Relaxed surfaces of Ta13Nb2 (P42/mnm)

Miller indices refer to the conventional cell with roughly a = 10.2 Å, c = 5.3 Å. A slab's termination, or an adsorbate's site, needn't be the most stable one. Unless it was free, the lattice is the bulk crystal's, which may come from another functional.

A (100) slab (4 Nb and 26 Ta atoms), relaxed in r2SCAN:
30
Lattice="5.3239 0 0 0 10.2047 0 0 0 24.8798" pbc="T T F"
Ta 2.662 4.461 7.6
Ta 1.393 1.967 8.335
Ta 3.931 1.967 8.335
Ta 0 4.574 8.607
Nb 2.662 9.177 8.898
Ta 0 7.477 9.015
Ta 2.662 6.479 9.59
Ta 0 10.146 9.767
Ta 2.662 3.816 10.292
Ta 0 2.665 10.72
Nb 2.662 1.031 10.966
Ta 0 5.535 11.174
Ta 1.329 8.316 11.611
Ta 3.995 8.316 11.611
Ta 2.662 5.712 12.353
Ta 0 0.61 12.527
Ta 1.333 3.213 13.269
Ta 3.991 3.213 13.269
Ta 2.662 0.433 13.706
Nb 0 6.134 13.914
Ta 2.662 7.767 14.16
Ta 0 8.918 14.588
Ta 2.662 5.043 15.112
Ta 0 1.377 15.29
Ta 2.662 2.375 15.865
Nb 0 4.075 15.982
Ta 2.662 9.676 16.273
Ta 1.269 7.07 16.545
Ta 4.055 7.07 16.545
Ta 0 9.564 17.279

A (100) slab (8 Nb and 52 Ta atoms), relaxed in r2SCAN:
60
Lattice="5.3239 0 0 0 20.4094 0 0 0 25.1047" pbc="T T F"
Ta 0 20.291 7.678
Ta 2.662 3.757 8.079
Ta 0 12.922 8.079
Ta 2.662 14.133 8.071
Ta 0 2.538 8.171
Nb 2.662 11.551 8.599
Nb 2.662 1.056 8.759
Ta 0 5.203 8.759
Ta 0 15.511 8.774
Ta 1.288 8.285 9.464
Ta 4.036 8.285 9.464
Ta 1.314 18.664 9.535
Ta 4.01 18.664 9.535
Ta 2.662 5.77 9.824
Ta 0 10.922 9.84
Ta 2.662 16.064 9.827
Ta 0 0.691 10.249
Ta 1.325 3.258 10.728
Ta 3.999 3.258 10.728
Ta 1.318 13.49 10.682
Ta 4.006 13.49 10.682
Ta 2.662 10.609 11.104
Ta 2.662 0.348 11.381
Nb 0 6.112 11.42
Nb 0 16.338 11.469
Ta 2.662 7.737 11.865
Ta 2.662 17.938 11.939
Ta 0 8.906 12.059
Ta 0 19.071 12.379
Ta 2.662 5.102 12.552
Ta 2.662 15.307 12.552
Ta 0 11.543 12.726
Ta 0 1.299 13.046
Ta 2.662 2.467 13.24
Ta 2.662 12.676 13.166
Nb 0 14.276 13.636
Nb 0 4.092 13.685
Ta 2.662 9.857 13.724
Ta 2.662 20.005 14
Ta 1.325 6.947 14.376
Ta 3.999 6.947 14.376
Ta 1.318 17.124 14.423
Ta 4.006 17.124 14.423
Ta 0 9.514 14.856
Ta 2.662 4.434 15.28
Ta 2.662 14.55 15.277
Ta 0 19.692 15.265
Ta 1.288 1.919 15.641
Ta 4.036 1.919 15.641
Ta 1.314 11.95 15.57
Ta 4.01 11.95 15.57
Ta 0 5.001 16.346
Nb 2.662 9.149 16.345
Ta 0 15.103 16.331
Nb 2.662 19.063 16.505
Ta 0 7.667 16.934
Ta 2.662 6.448 17.026
Ta 2.662 16.481 17.034
Ta 0 17.692 17.026
Ta 0 10.323 17.426

A (110) slab (8 Nb and 52 Ta atoms), relaxed in r2SCAN with the first 22 atoms held:
60
Lattice="5.3239 0 0 0 14.4316 0 0 0 27.9313" pbc="T T F"
Nb 0 7.216 11.738
Ta 0 2.367 11.865
Ta 0 12.065 11.865
Ta 0 0 13.266
Nb 2.662 1.527 13.266
Ta 1.328 4.593 13.266
Ta 3.996 4.593 13.266
Ta 2.662 7.216 13.266
Ta 1.328 9.839 13.266
Ta 3.996 9.839 13.266
Nb 2.662 12.905 13.266
Ta 0 2.367 14.666
Ta 0 12.065 14.666
Nb 0 7.216 14.793
Ta 2.662 5.816 15.632
Ta 2.662 8.616 15.632
Ta 2.662 2.93 15.695
Ta 2.662 11.502 15.695
Ta 1.334 0 15.888
Ta 3.99 0 15.888
Ta 0 4.786 16.195
Ta 0 9.646 16.195
Ta 0 4.905 7.581
Ta 0 9.527 7.581
Nb 0 0 7.841
Ta 2.662 1.362 8.293
Ta 2.662 13.069 8.293
Ta 2.662 4.467 8.485
Ta 2.662 9.965 8.485
Ta 1.289 7.216 8.882
Ta 4.034 7.216 8.882
Ta 0 2.357 9.048
Ta 0 12.075 9.048
Ta 0 4.778 10.281
Ta 0 9.653 10.281
Ta 1.338 0 10.609
Ta 3.986 0 10.609
Ta 2.662 2.842 10.727
Ta 2.662 11.59 10.727
Ta 2.662 5.758 10.949
Ta 2.662 8.674 10.949
Ta 0 2.443 17.559
Ta 0 11.989 17.559
Ta 1.33 7.216 17.841
Ta 3.994 7.216 17.841
Ta 2.662 1.37 18.082
Ta 2.662 4.311 18.073
Ta 2.662 10.121 18.073
Ta 2.662 13.062 18.082
Nb 0 0 19.035
Ta 0 4.923 19.179
Ta 0 9.509 19.179
Ta 1.325 2.555 20.218
Ta 3.999 2.555 20.218
Ta 1.325 11.876 20.218
Ta 3.999 11.876 20.218
Nb 2.662 5.859 20.29
Nb 2.662 8.572 20.29
Ta 0 7.216 20.539
Ta 2.662 0 20.552

A (001) slab (8 Nb and 52 Ta atoms), relaxed in r2SCAN:
60
Lattice="10.2047 0 0 0 10.2047 0 0 0 25.5531" pbc="T T F"
Ta 1.999 1.999 7.59
Ta 8.206 8.206 7.59
Ta 0 0 8.647
Ta 7.542 0.623 8.648
Ta 9.582 2.663 8.648
Ta 0.623 7.542 8.648
Ta 2.663 9.582 8.648
Ta 4.565 1.274 8.996
Ta 1.274 4.565 8.996
Ta 8.931 5.64 8.996
Ta 5.64 8.931 8.996
Nb 3.878 3.878 9.123
Nb 6.326 6.326 9.123
Ta 7.011 3.193 9.964
Ta 3.193 7.011 9.964
Ta 1.801 1.801 10.193
Ta 8.403 8.403 10.193
Ta 6.443 0.354 11.329
Nb 9.145 1.06 11.321
Ta 9.851 3.762 11.329
Ta 0.354 6.443 11.329
Nb 1.06 9.145 11.321
Ta 3.762 9.851 11.329
Ta 5.102 5.102 11.383
Ta 4.413 2.414 11.579
Ta 2.414 4.413 11.579
Ta 7.791 5.792 11.579
Ta 5.792 7.791 11.579
Ta 6.961 3.244 12.686
Ta 3.244 6.961 12.686
Ta 1.859 1.859 12.867
Ta 8.346 8.346 12.867
Ta 7.516 0.69 13.974
Ta 9.515 2.688 13.974
Ta 0.69 7.516 13.974
Ta 2.688 9.515 13.974
Ta 0 0 14.17
Ta 4.749 1.341 14.224
Nb 4.043 4.043 14.233
Ta 1.341 4.749 14.224
Ta 8.864 5.456 14.224
Nb 6.162 6.162 14.233
Ta 5.456 8.864 14.224
Ta 6.904 3.301 15.36
Ta 3.301 6.904 15.36
Ta 1.909 1.909 15.59
Ta 8.296 8.296 15.59
Nb 8.981 1.224 16.43
Nb 1.224 8.981 16.43
Ta 6.376 0.537 16.558
Ta 9.667 3.829 16.558
Ta 0.537 6.376 16.558
Ta 3.829 9.667 16.558
Ta 4.48 2.439 16.905
Ta 2.439 4.48 16.905
Ta 5.102 5.102 16.906
Ta 7.766 5.725 16.905
Ta 5.725 7.766 16.905
Ta 7.101 3.104 17.963
Ta 3.104 7.101 17.963

A (101) slab (12 Nb and 78 Ta atoms), relaxed in r2SCAN with the first 30 atoms held:
90
Lattice="10.2047 0 0 0 11.51 0 0 0 28.4318" pbc="T T F"
Ta 4.419 1.532 12.17
Ta 0.683 7.287 12.17
Ta 9.851 0.334 12.795
Ta 5.456 6.089 12.795
Ta 1.855 2.664 13.078
Ta 2.664 5.531 13.086
Ta 3.248 8.419 13.078
Ta 2.439 11.286 13.086
Ta 0 4.925 13.402
Ta 5.102 10.68 13.402
Ta 6.957 1.431 13.727
Ta 7.541 4.319 13.718
Ta 8.35 7.186 13.727
Ta 7.766 10.074 13.718
Ta 4.749 3.761 14.009
Ta 0.353 9.516 14.009
Ta 9.521 2.563 14.634
Ta 5.786 8.318 14.634
Nb 4.023 1.359 15.263
Nb 1.08 7.114 15.263
Ta 1.855 3.898 15.442
Ta 3.248 9.652 15.442
Ta 1.312 0.715 15.599
Ta 3.79 6.47 15.599
Ta 8.892 0.088 15.926
Ta 6.415 5.843 15.926
Ta 6.957 2.66 16.082
Ta 8.35 8.415 16.082
Nb 9.125 5.199 16.262
Nb 6.182 10.954 16.262
Ta 0.654 4.971 7.661
Ta 4.449 10.726 7.661
Ta 2.66 3.02 8.339
Ta 2.442 8.775 8.339
Ta 5.543 3.809 8.363
Ta 9.764 9.564 8.363
Ta 3.142 5.735 8.467
Ta 1.961 11.49 8.467
Ta 0.071 2.457 8.564
Ta 5.031 8.212 8.564
Ta 7.455 1.777 8.895
Ta 7.852 7.532 8.895
Ta 8.444 4.491 9.093
Ta 6.863 10.246 9.093
Ta 4.746 1.372 9.422
Ta 0.357 7.127 9.422
Ta 9.517 0.176 9.932
Ta 5.79 5.931 9.932
Nb 1.058 4.615 10.535
Nb 4.044 10.37 10.535
Ta 1.88 1.46 10.678
Ta 3.223 7.215 10.678
Ta 3.79 4.006 10.855
Ta 1.312 9.761 10.855
Ta 6.448 3.368 11.162
Ta 8.859 9.123 11.162
Ta 6.962 0.229 11.315
Ta 8.345 5.984 11.315
Nb 9.15 2.734 11.498
Nb 6.157 8.489 11.498
Ta 4.44 4.021 16.885
Ta 0.663 9.776 16.885
Ta 9.835 2.824 17.553
Ta 5.472 8.579 17.553
Ta 2.434 2.214 17.748
Ta 2.668 7.969 17.748
Ta 1.87 5.085 17.918
Ta 3.232 10.84 17.918
Ta 5.099 1.609 18.054
Ta 0.003 7.364 18.054
Ta 7.754 1.013 18.346
Ta 7.553 6.768 18.346
Ta 6.954 3.896 18.535
Ta 8.353 9.651 18.535
Ta 0.351 0.515 18.89
Ta 4.752 6.27 18.89
Ta 9.556 5.075 19.485
Ta 5.751 10.83 19.485
Nb 4.072 3.708 19.708
Nb 1.031 9.463 19.708
Ta 3.217 0.888 20.131
Ta 1.294 3.111 20.123
Ta 1.885 6.643 20.131
Ta 3.809 8.866 20.123
Ta 8.83 2.562 20.408
Ta 6.477 8.317 20.408
Nb 6.246 1.824 20.705
Ta 6.949 5.477 20.726
Nb 9.061 7.579 20.705
Ta 8.358 11.232 20.726

A (310) slab (16 Nb and 104 Ta atoms), relaxed in r2SCAN:
120
Lattice="5.3239 0 0 0 32.27 0 0 0 27.6485" pbc="T T F"
Ta 2.662 31.331 7.525
Ta 0 0.207 7.759
Nb 0 29.832 7.825
Ta 0 24.041 7.961
Ta 1.284 26.64 8.109
Ta 4.04 26.64 8.109
Ta 2.662 16.778 8.328
Ta 1.277 21.458 8.408
Ta 4.046 21.458 8.408
Ta 2.662 6.626 8.573
Nb 2.662 11.573 8.58
Ta 0 18.289 8.587
Ta 2.662 1.479 8.672
Ta 0 15.62 8.745
Ta 0 12.836 8.921
Ta 2.662 29.071 8.894
Ta 0 10.192 9.104
Ta 2.662 24.124 9.226
Ta 0 7.124 9.472
Ta 2.662 19.164 9.458
Ta 0 1.784 9.844
Nb 2.662 14.29 9.771
Ta 2.662 9.283 9.877
Ta 1.371 4.46 10.011
Ta 3.953 4.46 10.011
Ta 1.333 31.388 10.205
Ta 3.991 31.388 10.205
Nb 0 28.421 10.328
Ta 0 25.547 10.509
Ta 2.662 26.761 10.542
Ta 0 22.839 10.657
Nb 0 19.972 10.849
Ta 2.662 21.664 10.827
Ta 1.326 16.987 11.025
Ta 3.998 16.987 11.025
Ta 0 14.359 11.248
Ta 2.662 6.941 11.271
Ta 1.33 11.719 11.311
Ta 3.994 11.719 11.311
Nb 2.662 1.816 11.441
Ta 0 8.88 11.607
Ta 2.662 29.241 11.742
Ta 2.662 24.288 11.984
Ta 0 6.014 12.059
Ta 0 3.226 12.208
Ta 2.662 19.331 12.243
Ta 0 0.509 12.42
Ta 2.662 14.446 12.475
Ta 2.662 9.473 12.691
Ta 0 29.909 12.683
Nb 2.662 4.583 12.868
Ta 0 24.306 13.101
Ta 1.333 26.975 13.115
Ta 3.99 26.975 13.115
Ta 2.662 31.794 13.054
Ta 1.321 21.682 13.412
Ta 4.003 21.682 13.412
Nb 0 18.67 13.607
Ta 0 15.873 13.748
Ta 2.662 17.05 13.705
Ta 2.662 11.993 13.943
Ta 0 13.17 13.9
Nb 0 10.373 14.042
Ta 1.321 7.361 14.237
Ta 4.003 7.361 14.237
Ta 1.333 2.068 14.533
Ta 3.99 2.068 14.533
Ta 0 4.737 14.547
Ta 2.662 29.519 14.595
Nb 2.662 24.46 14.78
Ta 2.662 19.57 14.958
Ta 0 31.404 14.966
Ta 2.662 14.597 15.173
Ta 0 28.535 15.229
Ta 2.662 9.712 15.406
Ta 0 25.817 15.44
Ta 0 23.029 15.59
Ta 2.662 4.755 15.665
Ta 2.662 32.072 15.907
Ta 0 20.163 16.042
Nb 2.662 27.227 16.207
Ta 1.33 17.324 16.338
Ta 3.994 17.324 16.338
Ta 0 14.684 16.4
Ta 2.662 22.102 16.377
Ta 1.326 12.056 16.624
Ta 3.998 12.056 16.624
Ta 2.662 7.379 16.821
Nb 0 9.071 16.8
Ta 0 6.204 16.992
Ta 2.662 2.282 17.106
Ta 0 3.496 17.14
Nb 0 0.622 17.321
Ta 1.333 29.925 17.443
Ta 3.991 29.925 17.443
Ta 1.371 24.583 17.637
Ta 3.953 24.583 17.637
Ta 2.662 19.76 17.771
Ta 0 27.26 17.805
Nb 2.662 14.753 17.878
Ta 2.662 9.879 18.191
Ta 0 21.919 18.177
Ta 2.662 4.919 18.422
Ta 0 18.851 18.545
Ta 0 16.207 18.727
Ta 2.662 32.242 18.755
Ta 0 13.423 18.904
Ta 2.662 27.564 18.977
Ta 0 10.754 19.061
Nb 2.662 17.47 19.069
Ta 2.662 22.417 19.075
Ta 1.277 7.585 19.241
Ta 4.046 7.585 19.241
Ta 2.662 12.265 19.32
Ta 1.284 2.403 19.539
Ta 4.04 2.403 19.539
Ta 0 5.002 19.687
Nb 0 31.481 19.824
Ta 0 28.836 19.89
Ta 2.662 29.982 20.124

A (210) slab (12 Nb and 78 Ta atoms), relaxed in r2SCAN with the first 35 atoms held:
90
Lattice="5.3239 0 0 0 22.8184 0 0 0 28.5174" pbc="T T F"
Ta 1.328 0.207 11.94
Ta 3.996 0.207 11.94
Ta 2.662 8.112 12.014
Ta 0 10.03 12.126
Ta 2.662 15.702 12.061
Nb 0 20.054 12.559
Ta 0 7.252 12.812
Nb 2.662 3.115 12.91
Ta 2.662 18.46 12.913
Ta 2.662 10.829 12.986
Ta 0 17.305 13.122
Ta 0 4.564 13.392
Ta 0 14.641 13.663
Ta 2.662 21.117 13.799
Nb 2.662 6.012 13.875
Ta 2.662 13.486 13.872
Ta 0 1.876 13.973
Nb 0 11.892 14.226
Ta 2.662 16.244 14.724
Ta 0 21.915 14.658
Ta 2.662 1.016 14.771
Ta 1.328 8.921 14.845
Ta 3.996 8.921 14.845
Ta 0 6.366 15.469
Ta 1.334 19.084 15.468
Ta 3.99 19.084 15.468
Ta 2.662 11.409 15.674
Ta 1.334 3.734 15.881
Ta 3.99 3.734 15.881
Ta 0 16.452 15.879
Ta 1.328 13.898 16.504
Ta 3.996 13.898 16.504
Ta 2.662 6.575 16.624
Ta 2.662 21.803 16.577
Ta 0 0.903 16.69
Ta 2.662 2.096 7.68
Ta 2.662 17.509 7.713
Ta 0 18.868 7.829
Ta 0 16.33 8.248
Ta 2.662 4.831 8.33
Nb 0 6.218 8.297
Ta 2.662 19.984 8.388
Nb 2.662 12.302 8.657
Ta 0 3.63 8.762
Ta 0 13.572 8.78
Ta 0 0.993 9.208
Ta 2.662 7.425 9.165
Ta 2.662 22.693 9.268
Ta 0 10.987 9.38
Nb 2.662 15.156 9.417
Nb 0 20.896 9.727
Ta 2.662 2.612 10.189
Ta 0 8.099 10.166
Ta 2.662 10.241 10.271
Ta 1.328 18.024 10.336
Ta 3.996 18.024 10.336
Ta 1.341 5.418 10.922
Ta 3.983 5.418 10.922
Ta 0 15.427 10.869
Ta 2.662 20.556 11.078
Ta 1.329 12.837 11.319
Ta 3.995 12.837 11.319
Ta 0 2.762 11.372
Nb 0 10.982 17.136
Ta 2.662 9.346 17.404
Ta 0 20.909 17.376
Nb 2.662 16.793 17.462
Ta 2.662 1.711 17.584
Ta 0 8.188 17.718
Ta 0 18.246 17.908
Ta 0 5.524 18.229
Ta 2.662 4.325 18.384
Ta 2.662 12.089 18.424
Nb 2.662 19.722 18.543
Ta 0 15.485 18.566
Nb 0 2.735 18.897
Ta 1.332 22.607 19.214
Ta 3.992 22.607 19.214
Ta 2.662 7.13 19.325
Ta 0 12.808 19.289
Ta 2.662 14.711 19.396
Ta 1.272 9.927 19.756
Ta 4.051 9.927 19.756
Ta 0 20.05 20.024
Ta 1.391 17.422 20.123
Ta 3.933 17.422 20.123
Ta 2.662 2.258 20.311
Ta 0 7.365 20.537
Ta 1.31 4.815 20.743
Ta 4.014 4.815 20.743

A (111) slab (12 Nb and 78 Ta atoms), relaxed in r2SCAN with the first 30 atoms held:
90
Lattice="11.51 0 0 2.4625 11.2434 0 0 0 27.1673" pbc="T T F"
Ta 3.095 2.49 11.734
Ta 11.422 3.048 11.82
Ta 5.421 10.505 11.82
Nb 6.311 3.118 12.222
Nb 4.396 5.498 12.222
Ta 12.34 9.93 12.222
Ta 10.795 5.568 12.625
Ta 7.749 9.354 12.625
Ta 7.612 6.126 12.711
Ta 7.616 0.233 13.296
Ta 1.857 7.39 13.296
Ta 4.728 0.767 13.533
Ta 1.761 4.455 13.533
Nb 10.151 8.169 13.458
Ta 10.483 0.971 13.628
Ta 3.192 10.033 13.628
Ta 8.714 3.251 13.665
Ta 5.04 7.816 13.665
Ta 1.861 1.498 13.88
Ta 4.122 3.317 14.364
Ta 6.384 5.137 14.849
Ta 11.041 3.383 15.064
Ta 9.272 5.663 15.101
Ta 7.516 7.845 15.101
Ta 5.667 10.062 15.064
Ta 6.484 2.18 15.196
Ta 3.517 5.867 15.196
Nb 12.066 9.709 15.271
Ta 12.139 6.401 15.433
Ta 8.85 10.488 15.433
Ta 5.838 4.698 7.633
Ta 0.564 0.453 8.033
Ta 5.312 1.222 7.974
Ta 2.33 4.928 7.974
Nb 8.646 5.237 8.174
Nb 6.965 7.325 8.174
Ta 7.671 0.045 8.526
Ta 1.685 7.483 8.526
Ta 10.206 8.213 8.495
Ta 10.176 2.213 8.981
Ta 4.339 9.467 8.981
Ta 7.263 2.762 9.133
Ta 4.252 6.504 9.133
Ta 11.166 5.338 9.339
Ta 7.604 9.765 9.339
Ta 3.071 0.698 9.355
Ta 1.339 2.851 9.355
Nb 12.593 10.134 9.368
Ta 4.352 3.502 9.587
Ta 6.564 5.282 10.22
Ta 8.865 7.133 10.561
Ta 5.645 0.808 10.762
Ta 1.997 5.341 10.762
Ta 8.981 4.158 10.89
Ta 11.74 7.638 10.859
Ta 5.983 7.884 10.89
Ta 9.973 9.834 10.859
Nb 0.514 0.413 10.962
Ta 8.849 1.233 11.115
Ta 3.098 8.381 11.115
Ta 0.638 0.513 16.064
Ta 8.977 1.039 16.149
Ta 2.936 8.547 16.149
Nb 3.819 1.133 16.536
Nb 1.924 3.488 16.536
Ta 9.898 7.965 16.527
Ta 8.328 3.585 16.906
Ta 5.284 7.368 16.906
Ta 5.181 4.169 17.049
Ta 10.857 5.338 17.571
Ta 7.538 9.463 17.571
Ta 6.313 1.367 17.814
Ta 10.915 2.457 17.826
Ta 2.686 5.875 17.814
Nb 7.675 6.176 17.811
Ta 4.735 10.137 17.826
Ta 12.227 7.996 17.996
Ta 10.427 10.234 17.996
Ta 13.233 10.648 18.109
Ta 1.663 1.339 18.842
Ta 3.768 3.032 19.004
Ta 8.715 1.593 19.127
Ta 3.421 8.172 19.127
Nb 9.489 7.636 19.19
Ta 4.296 0.219 19.318
Ta 1.133 4.15 19.318
Ta 6.721 3.626 19.394
Ta 4.98 5.789 19.394
Ta 9.342 4.329 19.485
Ta 6.228 8.2 19.485

A (301) slab (16 Nb and 104 Ta atoms), relaxed in r2SCAN:
120
Lattice="10.2047 0 0 0 18.9533 0 0 0 25.7701" pbc="T T F"
Ta 9.636 0.554 7.755
Ta 6.409 6.406 7.844
Ta 5.671 10.031 7.755
Ta 8.898 15.883 7.844
Ta 9.263 3.236 7.888
Ta 6.044 12.712 7.888
Ta 6.926 1.505 7.968
Ta 8.381 10.981 7.968
Ta 1.63 4.216 8.188
Ta 2.762 9.298 8.152
Ta 3.472 13.692 8.188
Ta 2.341 18.774 8.152
Nb 9.061 6.134 8.263
Nb 6.246 15.61 8.263
Ta 0.139 9.072 8.526
Ta 4.963 18.549 8.526
Ta 4.322 5.419 9.121
Ta 7.632 8.604 9.137
Ta 0.78 14.896 9.121
Ta 7.675 18.081 9.137
Nb 4.023 2.305 9.178
Nb 1.079 11.782 9.178
Ta 6.925 3.819 9.263
Ta 8.382 13.295 9.263
Ta 1.782 6.744 9.386
Ta 3.32 16.221 9.386
Ta 1.255 1.929 9.722
Ta 4.841 8.3 9.674
Ta 3.847 11.406 9.722
Ta 0.262 17.776 9.674
Ta 8.804 1.593 10.323
Ta 9.786 4.628 10.341
Ta 6.503 11.07 10.323
Ta 5.521 14.105 10.341
Ta 6.935 6.103 10.639
Ta 8.372 15.579 10.639
Ta 9.578 7.553 10.794
Ta 1.913 9.074 10.819
Ta 5.729 17.03 10.794
Ta 3.189 18.551 10.819
Nb 6.066 1.157 10.901
Ta 2.415 4.337 10.868
Nb 9.241 10.634 10.901
Ta 2.687 13.814 10.868
Ta 5.051 3.983 11.444
Ta 0.051 13.46 11.444
Nb 4.04 6.807 11.958
Ta 7.017 8.373 12.02
Nb 1.062 16.284 11.958
Ta 8.29 17.849 12.02
Ta 0.612 0.442 12.069
Ta 7.706 3.624 12.088
Ta 4.491 9.919 12.069
Ta 7.601 13.101 12.088
Ta 3.184 1.858 12.278
Ta 1.918 11.335 12.278
Ta 0.306 3.293 12.591
Ta 1.317 6.402 12.579
Ta 4.796 12.769 12.591
Ta 3.785 15.879 12.579
Ta 8.888 6.048 13.192
Ta 9.899 9.158 13.179
Ta 6.419 15.525 13.192
Ta 5.409 18.635 13.179
Ta 8.287 1.116 13.492
Ta 7.02 10.593 13.492
Ta 5.714 2.532 13.701
Ta 3.188 4.078 13.75
Ta 2.498 8.827 13.682
Ta 9.593 12.009 13.701
Ta 1.915 13.555 13.75
Ta 2.604 18.303 13.682
Nb 6.165 5.644 13.812
Nb 9.142 15.12 13.812
Ta 5.154 8.467 14.326
Ta 10.153 17.944 14.326
Nb 0.964 1.817 14.869
Ta 7.789 8.113 14.902
Nb 4.138 11.294 14.869
Ta 7.518 17.59 14.902
Ta 8.291 3.376 14.951
Ta 0.627 4.898 14.976
Ta 7.016 12.853 14.951
Ta 4.475 14.374 14.976
Ta 3.269 6.348 15.131
Ta 1.833 15.825 15.131
Ta 3.701 1.381 15.448
Ta 0.419 7.822 15.429
Ta 1.401 10.857 15.448
Ta 4.684 17.299 15.429
Ta 6.357 1.045 16.048
Ta 8.95 10.521 16.048
Ta 5.364 4.151 16.096
Ta 9.943 13.628 16.096
Ta 8.423 5.707 16.384
Ta 6.884 15.183 16.384
Ta 3.28 8.632 16.507
Ta 1.823 18.109 16.507
Nb 9.125 0.669 16.592
Ta 2.573 3.847 16.633
Ta 5.883 7.031 16.649
Nb 6.182 10.146 16.592
Ta 2.529 13.324 16.633
Ta 9.424 16.508 16.649
Ta 10.066 3.379 17.244
Ta 5.241 12.855 17.244
Nb 1.143 6.317 17.507
Nb 3.959 15.794 17.507
Ta 7.443 3.153 17.618
Ta 8.575 8.235 17.582
Ta 7.864 12.63 17.618
Ta 6.732 17.712 17.582
Ta 1.824 1.47 17.803
Ta 3.279 10.946 17.803
Ta 3.796 6.045 17.926
Ta 0.941 9.215 17.882
Ta 1.307 15.522 17.926
Ta 4.161 18.692 17.882
Ta 4.533 2.42 18.015
Ta 0.569 11.897 18.015

A (221) slab (16 Nb and 104 Ta atoms), relaxed in r2SCAN with the first 46 atoms held:
120
Lattice="14.4316 0 0 7.2158 12.8624 0 0 0 26.9423" pbc="T T F"
Ta 1.4 1.235 11.464
Ta 4.286 1.199 11.516
Ta 10.146 1.199 11.516
Ta 13.031 1.235 11.464
Ta 12.002 10.817 11.559
Ta 16.862 10.817 11.559
Ta 11.809 5.866 11.743
Ta 17.055 5.866 11.743
Ta 4.849 3.981 12.157
Ta 9.582 3.981 12.157
Nb 14.432 3.91 12.262
Ta 7.216 2.191 12.421
Nb 5.689 6.97 12.491
Nb 8.743 6.97 12.491
Ta 14.432 6.97 12.491
Ta 7.216 11.749 12.562
Nb 14.432 10.03 12.721
Ta 9.582 9.959 12.826
Ta 19.281 9.959 12.826
Ta 11.809 8.074 13.24
Ta 17.055 8.074 13.24
Ta 2.43 3.123 13.423
Ta 12.002 3.123 13.423
Ta 10.146 12.74 13.466
Ta 13.031 12.705 13.519
Ta 15.832 12.705 13.519
Ta 18.718 12.74 13.466
Ta 7.216 4.399 13.918
Ta 7.216 9.173 13.985
Ta 14.432 1.086 14.052
Ta 4.786 2.362 14.546
Ta 9.646 2.362 14.546
Ta 4.286 5.607 14.503
Ta 10.146 5.607 14.503
Ta 13.031 5.642 14.45
Ta 15.832 5.642 14.45
Ta 11.809 10.273 14.73
Ta 17.055 10.273 14.73
Ta 4.849 8.388 15.144
Ta 9.582 8.388 15.144
Nb 14.432 8.317 15.249
Ta 7.216 6.598 15.408
Ta 14.432 3.294 15.548
Nb 8.743 11.377 15.478
Ta 14.432 11.377 15.478
Nb 20.12 11.377 15.478
Ta 4.854 7.502 7.829
Ta 9.577 7.502 7.829
Ta 7.216 0.513 8.201
Ta 14.432 8.065 8.19
Ta 7.216 4.696 8.336
Ta 11.638 9.485 8.527
Ta 17.225 9.485 8.527
Ta 5.789 9.857 8.537
Ta 8.642 9.857 8.537
Ta 11.946 6.531 8.751
Ta 16.917 6.531 8.751
Ta 2.58 1.169 8.969
Ta 11.852 1.169 8.969
Ta 12.133 12.387 9.171
Ta 16.73 12.387 9.171
Ta 14.432 2.632 9.415
Ta 14.432 10.572 9.395
Nb 7.216 12.47 9.446
Nb 5.734 2.512 9.6
Nb 8.697 2.512 9.6
Ta 7.216 7.277 9.58
Ta 4.84 5.462 9.714
Ta 9.592 5.462 9.714
Nb 14.432 5.718 9.922
Ta 2.595 3.57 10.269
Ta 11.837 3.57 10.269
Ta 10.128 8.337 10.481
Ta 18.735 8.337 10.481
Ta 9.629 11.576 10.481
Ta 19.234 11.576 10.481
Ta 13.017 8.305 10.605
Ta 15.846 8.305 10.605
Ta 14.432 12.795 10.946
Ta 7.216 4.771 11.045
Ta 7.216 9.541 11.022
Nb 7.216 1.573 15.729
Ta 2.333 1.465 15.835
Ta 12.098 1.465 15.835
Ta 11.813 12.536 16.22
Ta 17.05 12.536 16.22
Ta 12.037 7.536 16.415
Ta 16.827 7.536 16.415
Ta 5.838 4.244 16.484
Ta 8.594 4.244 16.484
Ta 2.927 4.317 16.482
Ta 11.505 4.317 16.482
Ta 7.216 8.829 16.906
Ta 14.432 5.523 16.982
Ta 14.432 0.68 17.065
Ta 4.785 6.761 17.49
Ta 9.646 6.761 17.49
Ta 10.115 9.857 17.493
Ta 18.748 9.857 17.493
Ta 12.974 10.156 17.492
Ta 15.889 10.156 17.492
Ta 4.594 1.977 17.595
Ta 9.838 1.977 17.595
Nb 14.432 12.825 17.977
Ta 9.721 12.645 18.091
Ta 19.142 12.645 18.091
Nb 1.615 2.846 18.253
Nb 12.817 2.846 18.253
Ta 14.432 7.895 18.332
Ta 7.216 11.083 18.323
Ta 7.216 2.916 18.519
Nb 7.216 5.93 18.534
Ta 12.335 5.783 18.792
Ta 16.529 5.783 18.792
Ta 4.545 4.383 18.964
Ta 9.886 4.383 18.964
Ta 11.643 8.298 19.132
Ta 17.221 8.298 19.132
Ta 5.911 8.571 19.361
Ta 8.52 8.571 19.361
